Relaxed structures: P63/mmc Ru(10-11) on Fddd InOF(101)

4 cells of Ru(10-11) on 1 of InOF(101), with [01-1-1] along [10-1]; the film is strained by +3.4% and −4.1% in the plane and +0.4% along its normal. The learned potential PET-MAD placed the film on the substrate, for up to three pairs of terminations. DFT then relaxed up to 6 Å on each side of the interface, with the rest of the substrate held and the rest of the film rigid, and the same atoms of each slab alone.

The interface (28 F, 28 In, 28 O and 48 Ru atoms), relaxed in r2SCAN+rVV10:
132
Lattice="6.2058 0 0 0 8.3899 0 0 0 44.8" pbc="T T F"
F 1.407 7.461 6.586
O 1.524 2.11 7.173
O 4.692 8.335 7.198
F 4.142 5.061 7.536
F 0.924 5.066 7.616
In 2.68 0.334 7.788
In 5.905 6.764 7.845
In 5.845 1.601 8.018
In 2.551 3.737 7.975
O 3.877 2.126 8.644
O 0.791 0.035 8.845
F 3.122 7.164 9.26
F 0.128 3.18 9.402
O 2.623 4.21 10.032
O 5.745 6.26 9.954
F 5.34 1.059 10.828
In 3.798 2.514 10.803
In 3.789 5.898 10.809
F 2.329 0.997 10.895
In 0.668 4.62 10.867
In 0.7 7.971 10.853
O 4.914 4.21 11.62
O 1.826 6.287 11.629
F 1.24 3.146 12.278
F 4.343 7.341 12.278
O 0.642 0 12.935
O 3.745 2.098 12.935
In 4.895 0.418 13.728
In 1.792 1.679 13.728
In 4.895 3.776 13.728
F 0.24 5.244 13.728
F 3.343 5.244 13.728
In 1.792 6.711 13.728
O 2.942 0 14.521
O 6.045 2.098 14.521
F 2.344 3.146 15.178
F 5.447 7.341 15.178
O 4.848 4.195 15.835
O 1.745 6.292 15.835
F 1.344 1.049 16.628
F 4.447 1.049 16.628
In 5.998 2.516 16.628
In 2.895 4.613 16.628
In 5.998 5.874 16.628
In 2.895 7.971 16.628
O 0.943 4.195 17.421
O 4.045 6.292 17.421
F 3.447 3.146 18.078
F 0.344 7.341 18.078
O 2.849 0 18.735
O 5.952 2.098 18.735
In 0.896 0.418 19.528
In 3.999 1.679 19.528
In 0.896 3.776 19.528
F 2.447 5.244 19.528
F 5.55 5.244 19.528
In 3.999 6.711 19.528
O 5.149 0 20.321
O 2.046 2.098 20.321
F 4.551 3.146 20.978
F 1.448 7.341 20.978
O 0.861 4.204 21.64
O 3.98 6.288 21.636
F 0.49 1.102 22.263
In 2.061 2.544 22.39
In 1.99 5.857 22.415
In 5.23 7.961 22.404
F 3.62 1.057 22.458
In 5.102 4.591 22.46
O 3.163 4.273 23.316
O 6.191 6.223 23.348
F 2.304 7.521 23.585
F 5.553 3.02 23.852
O 2.003 2.137 24.438
O 5.212 0.141 24.462
In 3.163 0.378 24.981
In 0.124 1.752 25.401
In 3.043 3.759 25.42
F 1.488 5.239 25.436
In 6.103 6.751 25.48
F 3.685 6.777 25.748
F 4.976 4.569 25.846
O 1.388 8.376 26.05
O 3.987 1.8 26.343
Ru 5.121 0.805 27.823
Ru 1.97 4.989 27.848
Ru 0.52 2.856 27.911
Ru 3.574 7.036 27.87
Ru 1.484 0.35 28.096
Ru 3.048 2.492 28.06
Ru 4.658 4.579 28.108
Ru 6.133 6.687 28.21
Ru 3.463 0.429 29.792
Ru 5.018 2.542 29.807
Ru 0.351 4.647 29.847
Ru 1.919 6.74 29.816
Ru 1.42 2.09 30.138
Ru 2.943 4.227 30.085
Ru 4.484 6.313 30.127
Ru 6.059 0.033 30.159
Ru 1.789 0.125 31.897
Ru 3.329 2.239 31.897
Ru 4.882 4.32 31.892
Ru 0.222 6.426 31.899
Ru 5.908 1.814 32.2
Ru 1.254 3.912 32.213
Ru 2.802 6.015 32.206
Ru 4.356 8.107 32.215
Ru 1.646 1.908 33.925
Ru 3.197 4.005 33.925
Ru 4.749 6.103 33.925
Ru 0.094 8.2 33.925
Ru 4.22 1.506 34.243
Ru 5.772 3.604 34.243
Ru 1.117 5.701 34.243
Ru 2.669 7.799 34.243
Ru 6.162 1.59 36.012
Ru 1.508 3.687 36.012
Ru 3.06 5.785 36.012
Ru 4.611 7.882 36.012
Ru 2.528 1.2 36.302
Ru 4.08 3.298 36.302
Ru 5.631 5.395 36.302
Ru 0.977 7.493 36.302
Ru 4.505 1.23 37.999
Ru 6.057 3.327 37.999
Ru 1.402 5.425 37.999
Ru 2.954 7.522 37.999
Ru 0.87 0.87 38.262
Ru 2.421 2.968 38.262
Ru 3.973 5.065 38.262
Ru 5.524 7.162 38.262

The slab of Fddd InOF(101) alone (28 F, 28 In and 28 O atoms), relaxed in r2SCAN+rVV10:
84
Lattice="6.2058 0 0 0 8.3899 0 0 0 33.6" pbc="T T F"
F 1.407 7.461 6.759
O 1.524 2.11 7.346
O 4.692 8.335 7.371
F 4.142 5.061 7.709
F 0.924 5.066 7.789
In 2.68 0.334 7.961
In 5.905 6.764 8.018
In 2.551 3.737 8.148
In 5.845 1.601 8.19
O 3.877 2.126 8.817
O 0.791 0.035 9.018
F 3.122 7.164 9.432
F 0.128 3.18 9.575
O 5.745 6.26 10.127
O 2.623 4.21 10.205
F 5.34 1.059 11.001
In 3.798 2.514 10.976
In 0.668 4.62 11.039
In 3.789 5.898 10.982
In 0.7 7.971 11.026
F 2.329 0.997 11.068
O 4.914 4.21 11.793
O 1.826 6.287 11.802
F 1.24 3.146 12.451
F 4.343 7.341 12.451
O 0.642 0 13.108
O 3.745 2.098 13.108
In 4.895 0.418 13.901
In 1.792 1.679 13.901
In 4.895 3.776 13.901
F 0.24 5.244 13.901
F 3.343 5.244 13.901
In 1.792 6.711 13.901
O 2.942 0 14.694
O 6.045 2.098 14.694
F 2.344 3.146 15.351
F 5.447 7.341 15.351
O 4.848 4.195 16.008
O 1.745 6.292 16.008
F 1.344 1.049 16.801
F 4.447 1.049 16.801
In 5.998 2.516 16.801
In 2.895 4.613 16.801
In 5.998 5.874 16.801
In 2.895 7.971 16.801
O 0.943 4.195 17.594
O 4.045 6.292 17.594
F 3.447 3.146 18.251
F 0.344 7.341 18.251
O 2.849 0 18.908
O 5.952 2.098 18.908
In 0.896 0.418 19.701
In 3.999 1.679 19.701
In 0.896 3.776 19.701
F 2.447 5.244 19.701
F 5.55 5.244 19.701
In 3.999 6.711 19.701
O 5.149 0 20.494
O 2.046 2.098 20.494
F 4.551 3.146 21.151
F 1.448 7.341 21.151
O 0.875 4.209 21.804
O 3.959 6.286 21.796
F 3.467 1.003 22.527
F 0.458 1.052 22.596
In 1.994 2.516 22.624
In 5.123 4.624 22.563
In 1.999 5.892 22.622
In 5.09 7.967 22.572
O 3.171 4.211 23.393
O 0.048 6.258 23.47
F 5.667 3.171 24.009
F 2.664 7.172 24.159
O 5.003 0.034 24.573
O 1.914 2.127 24.774
In 6.157 1.594 25.394
In 3.238 3.731 25.448
In 3.114 0.34 25.627
In 6.097 6.767 25.576
F 4.855 5.078 25.788
F 1.647 5.05 25.879
O 4.283 2.112 26.238
O 1.108 8.333 26.217
F 4.381 7.463 26.827

The strained slab of P63/mmc Ru(10-11) alone (48 Ru atoms), relaxed in r2SCAN+rVV10:
48
Lattice="6.2058 0 0 0 8.3899 0 0 0 24" pbc="T T F"
Ru 5.162 0.738 6.806
Ru 0.508 2.836 6.806
Ru 2.06 4.933 6.806
Ru 3.611 7.03 6.806
Ru 1.516 0.384 7.079
Ru 3.067 2.481 7.079
Ru 4.619 4.579 7.079
Ru 6.171 6.676 7.079
Ru 3.481 0.422 8.752
Ru 5.033 2.519 8.752
Ru 0.378 4.617 8.752
Ru 1.93 6.714 8.752
Ru 6.049 0.032 9.05
Ru 1.395 2.13 9.05
Ru 2.947 4.227 9.051
Ru 4.498 6.325 9.05
Ru 1.79 0.121 10.825
Ru 3.341 2.218 10.825
Ru 4.893 4.316 10.825
Ru 0.239 6.413 10.825
Ru 5.916 1.799 11.146
Ru 1.262 3.896 11.146
Ru 2.813 5.994 11.146
Ru 4.365 8.091 11.146
Ru 1.655 1.894 12.857
Ru 3.207 3.992 12.857
Ru 4.758 6.089 12.857
Ru 0.104 8.187 12.857
Ru 4.23 1.493 13.175
Ru 5.781 3.591 13.175
Ru 1.127 5.688 13.175
Ru 2.678 7.785 13.175
Ru 6.172 1.576 14.944
Ru 1.518 3.674 14.944
Ru 3.069 5.771 14.944
Ru 4.621 7.869 14.944
Ru 2.538 1.187 15.234
Ru 4.09 3.285 15.234
Ru 5.641 5.382 15.234
Ru 0.987 7.48 15.234
Ru 4.515 1.216 16.931
Ru 6.066 3.314 16.931
Ru 1.412 5.411 16.931
Ru 2.963 7.509 16.931
Ru 0.879 0.857 17.195
Ru 2.431 2.954 17.195
Ru 3.982 5.052 17.195
Ru 5.534 7.149 17.195
